Relaxed point defects in ZrCr4N5 (I4/m)

Each is one defect in a periodic cell, named by the atoms that it adds and removes. Nearby atoms may have rearranged, and its site needn't be the most stable one. Unless it was free, the lattice is the bulk crystal's, which may come from another functional.

One interstitial H atom (Cr24HN30Zr6, net moment 0.2 μB), relaxed in r2SCAN with the lattice free:
61
Lattice="3.3746 3.3435 -6.539 -3.3463 -3.3448 -6.5248 -6.7164 6.6836 0.0159" pbc="T T T"
Zr -6.675 6.67 -13.042
H -4.449 5.154 -11.56
N -2.631 1.27 -10.886
Cr -0.649 2.071 -10.891
Zr -3.302 3.274 -10.885
N -6.691 6.665 -10.861
Cr -6.125 4.565 -10.799
N -3.975 5.449 -10.679
N -2.076 -0.732 -8.705
Zr 0.012 0 -8.698
N -4.608 0.711 -8.715
Cr -2.661 1.25 -8.69
N -0.683 2.058 -8.705
Cr -5.37 2.688 -8.743
Cr 1.324 2.699 -8.702
N -3.335 3.336 -8.713
Cr -8.025 3.979 -8.689
Cr -1.289 3.979 -8.712
N -6.007 4.608 -8.686
N -2.068 5.955 -8.705
N -4.61 7.403 -8.68
Cr -4.03 5.407 -8.631
Cr -7.365 2.096 -6.776
Cr 0.701 4.6 -6.552
N -4.045 -1.287 -6.526
Cr -2.041 -0.653 -6.536
Cr -4.654 0.639 -6.53
N -2.644 1.27 -6.537
Cr -0.667 2.072 -6.535
N -5.433 2.612 -6.548
N 1.286 2.614 -6.533
Zr -3.343 3.331 -6.538
N -7.975 4.061 -6.515
N -1.249 4.058 -6.534
Cr -6.033 4.594 -6.512
N -4.04 5.403 -6.534
Cr -2.016 6.044 -6.524
N -6.705 6.677 -6.515
Cr -4.651 7.327 -6.529
N -2.625 7.961 -6.538
N -2.085 -0.733 -4.351
Zr 0.006 -0.002 -4.356
N -4.616 0.712 -4.352
Cr -2.669 1.249 -4.357
N -0.695 2.057 -4.358
Cr -5.371 2.697 -4.353
Cr 1.301 2.699 -4.358
N -3.343 3.332 -4.366
Cr -1.299 3.97 -4.367
Cr -4.033 5.408 -4.377
N -2.076 5.958 -4.371
Cr -8.025 4.034 -4.303
N -6.008 4.615 -4.349
N -4.647 7.401 -4.348
N -4.055 5.4 -2.308
N -0.004 -0.008 -2.174
N -2.653 1.269 -2.172
Cr -0.676 2.07 -2.177
Zr -3.348 3.319 -2.194
Cr -6.027 4.599 -2.165
N -3.357 3.349 -0.005
